Relaxed surfaces of Ba2MnO3 (Pnma)

Miller indices refer to the conventional cell with roughly a = 10.4 Å, b = 3.7 Å, c = 10.9 Å. A slab's termination, or an adsorbate's site, needn't be the most stable one. Unless it was free, the lattice is the bulk crystal's, which may come from another functional.

A (011) slab with H2O added as an adsorbate (Ba48H2Mn24O73), relaxed in RPBE with the first 96 atoms held:
147
Lattice="10.5602 0 0 0.0005 23.5497 0 0 0 26.2131" pbc="T T F"
Mn 7.983 5.267 6.757
Mn 7.857 11.158 6.759
Mn 7.984 17.042 6.757
Mn 7.857 22.933 6.759
O 9.878 5.532 6.862
O 5.963 11.423 6.865
O 9.878 17.307 6.862
O 5.963 23.198 6.865
O 9.245 0.603 7.1
O 6.599 6.492 7.102
O 9.245 12.378 7.1
O 6.599 18.267 7.102
Ba 3.634 0.554 7.172
Ba 1.646 6.439 7.17
Ba 3.634 12.329 7.172
Ba 1.646 18.213 7.17
Ba 10.259 3.037 7.717
Ba 5.581 8.926 7.717
Ba 10.26 14.812 7.717
Ba 5.581 20.701 7.717
O 7.741 3.773 8.356
O 2.291 4.404 8.411
O 8.099 9.661 8.357
O 2.992 10.291 8.414
O 7.742 15.548 8.356
O 2.291 16.179 8.411
O 8.099 21.436 8.357
O 2.992 22.066 8.414
Ba 5.174 4.99 8.569
Ba 0.108 10.876 8.57
Ba 5.174 16.765 8.569
Ba 0.108 22.651 8.57
Ba 6.914 1.201 9.112
O 4.448 1.933 9.129
Ba 8.926 7.088 9.108
O 0.834 7.819 9.128
Ba 6.914 12.976 9.112
O 4.449 13.708 9.129
Ba 8.926 18.863 9.108
O 0.834 19.594 9.128
O 1.257 1.436 9.185
O 4.027 7.326 9.187
O 1.257 13.211 9.185
O 4.027 19.101 9.187
Mn 2.671 2.811 9.624
Mn 2.611 8.698 9.624
Mn 2.671 14.585 9.624
Mn 2.611 20.472 9.624
Mn 7.982 4.098 10.37
Mn 7.86 9.984 10.371
Mn 7.982 15.873 10.37
Mn 7.86 21.758 10.371
O 9.81 4.889 10.597
O 6.032 10.775 10.599
O 9.81 16.664 10.597
O 6.032 22.55 10.599
O 6.627 5.564 10.75
O 6.628 17.338 10.75
O 9.214 11.45 10.75
O 9.215 23.225 10.75
Ba 1.706 5.722 10.859
Ba 3.574 11.61 10.859
Ba 1.707 17.497 10.859
Ba 3.574 23.385 10.859
Ba 10.466 1.987 11.425
Ba 5.375 7.875 11.427
Ba 10.466 13.762 11.425
Ba 5.375 19.649 11.427
O 2.46 3.132 11.745
O 2.821 9.021 11.748
O 2.46 14.907 11.745
O 2.821 20.796 11.748
O 7.739 2.754 11.965
O 8.1 8.643 11.968
O 7.739 14.529 11.965
O 8.101 20.418 11.968
Ba 5.185 3.9 12.286
Ba 0.095 9.788 12.288
Ba 5.186 15.675 12.286
Ba 0.095 21.563 12.288
Ba 6.987 0.164 12.854
Ba 8.854 6.052 12.854
Ba 6.987 11.939 12.854
Ba 8.854 17.827 12.854
O 1.346 0.325 12.963
O 3.933 6.211 12.963
O 1.346 12.1 12.963
O 3.933 17.986 12.963
O 4.528 0.999 13.115
O 0.751 6.886 13.117
O 4.529 12.774 13.115
O 0.751 18.66 13.117
Mn 2.701 1.791 13.342
Mn 2.578 7.676 13.343
Mn 2.701 13.566 13.342
Mn 2.578 19.451 13.343
Mn 7.985 14.855 14.033
Mn 7.869 20.756 14.042
Mn 7.942 3.077 14.097
Mn 7.907 8.946 14.086
O 6.516 4.435 14.524
O 6.593 16.282 14.472
O 9.254 22.15 14.498
O 9.724 3.941 14.597
Ba 1.633 4.696 14.604
O 6.129 9.791 14.586
O 9.313 10.327 14.552
Ba 3.659 10.558 14.623
O 9.753 15.683 14.551
O 6.066 21.567 14.561
Ba 3.61 22.363 14.581
Ba 1.566 16.468 14.682
Ba 10.433 0.922 15.142
Ba 5.389 6.778 15.148
Ba 10.462 12.666 15.135
Ba 5.49 18.644 15.096
O 7.575 13.247 15.241
O 7.546 1.476 15.304
O 8.272 7.35 15.299
O 8.232 19.2 15.291
O 2.449 2.1 15.355
O 2.824 7.962 15.361
O 2.502 14.037 15.366
O 2.826 19.763 15.369
Ba 4.971 2.841 16.004
Ba 0.346 8.755 16.006
Ba 0.158 20.511 15.959
Ba 5.337 14.597 16.13
O 1.46 11.194 16.493
Ba 6.961 11.163 16.521
Ba 6.892 22.978 16.524
O 3.969 5.266 16.627
Ba 8.925 5.345 16.558
Ba 8.775 17.041 16.608
O 1.276 22.932 16.594
O 4.568 0.323 16.832
O 4.663 12.109 16.757
Mn 2.767 12.566 16.795
Mn 2.671 0.6 16.94
O 0.686 6.248 16.867
O 0.69 18.054 16.879
Mn 2.584 6.49 16.97
O 4.15 17.43 17.007
Mn 2.505 18.555 16.99
H 4.732 17.137 17.735
O 6.674 16.084 17.981
H 6.665 15.935 18.939

A (011) slab with H2O added as an adsorbate (Ba48H2Mn24O73), relaxed in RPBE with the first 96 atoms held:
147
Lattice="10.5602 0 0 0.0005 23.5497 0 0 0 26.2131" pbc="T T F"
Mn 7.983 5.267 6.757
Mn 7.857 11.158 6.759
Mn 7.984 17.042 6.757
Mn 7.857 22.933 6.759
O 9.878 5.532 6.862
O 5.963 11.423 6.865
O 9.878 17.307 6.862
O 5.963 23.198 6.865
O 9.245 0.603 7.1
O 6.599 6.492 7.102
O 9.245 12.378 7.1
O 6.599 18.267 7.102
Ba 3.634 0.554 7.172
Ba 1.646 6.439 7.17
Ba 3.634 12.329 7.172
Ba 1.646 18.213 7.17
Ba 10.259 3.037 7.717
Ba 5.581 8.926 7.717
Ba 10.26 14.812 7.717
Ba 5.581 20.701 7.717
O 7.741 3.773 8.356
O 2.291 4.404 8.411
O 8.099 9.661 8.357
O 2.992 10.291 8.414
O 7.742 15.548 8.356
O 2.291 16.179 8.411
O 8.099 21.436 8.357
O 2.992 22.066 8.414
Ba 5.174 4.99 8.569
Ba 0.108 10.876 8.57
Ba 5.174 16.765 8.569
Ba 0.108 22.651 8.57
Ba 6.914 1.201 9.112
O 4.448 1.933 9.129
Ba 8.926 7.088 9.108
O 0.834 7.819 9.128
Ba 6.914 12.976 9.112
O 4.449 13.708 9.129
Ba 8.926 18.863 9.108
O 0.834 19.594 9.128
O 1.257 1.436 9.185
O 4.027 7.326 9.187
O 1.257 13.211 9.185
O 4.027 19.101 9.187
Mn 2.671 2.811 9.624
Mn 2.611 8.698 9.624
Mn 2.671 14.585 9.624
Mn 2.611 20.472 9.624
Mn 7.982 4.098 10.37
Mn 7.86 9.984 10.371
Mn 7.982 15.873 10.37
Mn 7.86 21.758 10.371
O 9.81 4.889 10.597
O 6.032 10.775 10.599
O 9.81 16.664 10.597
O 6.032 22.55 10.599
O 6.627 5.564 10.75
O 6.628 17.338 10.75
O 9.214 11.45 10.75
O 9.215 23.225 10.75
Ba 1.706 5.722 10.859
Ba 3.574 11.61 10.859
Ba 1.707 17.497 10.859
Ba 3.574 23.385 10.859
Ba 10.466 1.987 11.425
Ba 5.375 7.875 11.427
Ba 10.466 13.762 11.425
Ba 5.375 19.649 11.427
O 2.46 3.132 11.745
O 2.821 9.021 11.748
O 2.46 14.907 11.745
O 2.821 20.796 11.748
O 7.739 2.754 11.965
O 8.1 8.643 11.968
O 7.739 14.529 11.965
O 8.101 20.418 11.968
Ba 5.185 3.9 12.286
Ba 0.095 9.788 12.288
Ba 5.186 15.675 12.286
Ba 0.095 21.563 12.288
Ba 6.987 0.164 12.854
Ba 8.854 6.052 12.854
Ba 6.987 11.939 12.854
Ba 8.854 17.827 12.854
O 1.346 0.325 12.963
O 3.933 6.211 12.963
O 1.346 12.1 12.963
O 3.933 17.986 12.963
O 4.528 0.999 13.115
O 0.751 6.886 13.117
O 4.529 12.774 13.115
O 0.751 18.66 13.117
Mn 2.701 1.791 13.342
Mn 2.578 7.676 13.343
Mn 2.701 13.566 13.342
Mn 2.578 19.451 13.343
Mn 7.951 3.079 14.091
Mn 7.879 8.948 14.064
Mn 7.952 14.86 14.083
Mn 7.892 20.739 14.093
O 6.534 4.452 14.525
O 9.251 10.361 14.545
O 6.529 16.223 14.528
O 9.308 22.113 14.528
O 9.726 3.955 14.593
Ba 1.637 4.682 14.61
O 6.098 9.799 14.568
Ba 3.666 10.57 14.644
O 9.732 15.728 14.586
Ba 1.643 16.469 14.604
O 6.115 21.616 14.589
Ba 3.649 22.347 14.602
Ba 10.451 0.898 15.145
Ba 5.388 6.787 15.145
Ba 10.438 12.698 15.118
Ba 5.394 18.56 15.145
O 7.57 1.483 15.298
O 8.277 7.376 15.297
O 7.575 13.263 15.28
O 8.271 19.142 15.302
O 2.463 2.113 15.355
O 2.815 8.015 15.358
O 2.469 13.9 15.359
O 2.821 19.776 15.357
Ba 4.98 2.852 15.997
Ba 0.291 8.743 15.989
Ba 5.013 14.629 16.03
Ba 0.301 20.516 16.001
Ba 8.917 5.344 16.549
Ba 7.079 11.165 16.501
Ba 6.926 22.999 16.546
O 3.945 5.286 16.601
O 1.277 11.192 16.601
O 3.969 17.059 16.612
Ba 8.926 17.11 16.55
O 1.315 22.951 16.619
O 4.6 0.357 16.85
O 0.675 6.261 16.853
Mn 2.572 6.527 16.946
O 4.546 12.142 16.923
Mn 2.633 12.458 16.922
O 0.688 18.02 16.85
Mn 2.705 0.623 16.95
Mn 2.585 18.291 16.95
H 5.168 11.87 18.305
O 5.878 11.672 19.055
H 5.398 11.252 19.783
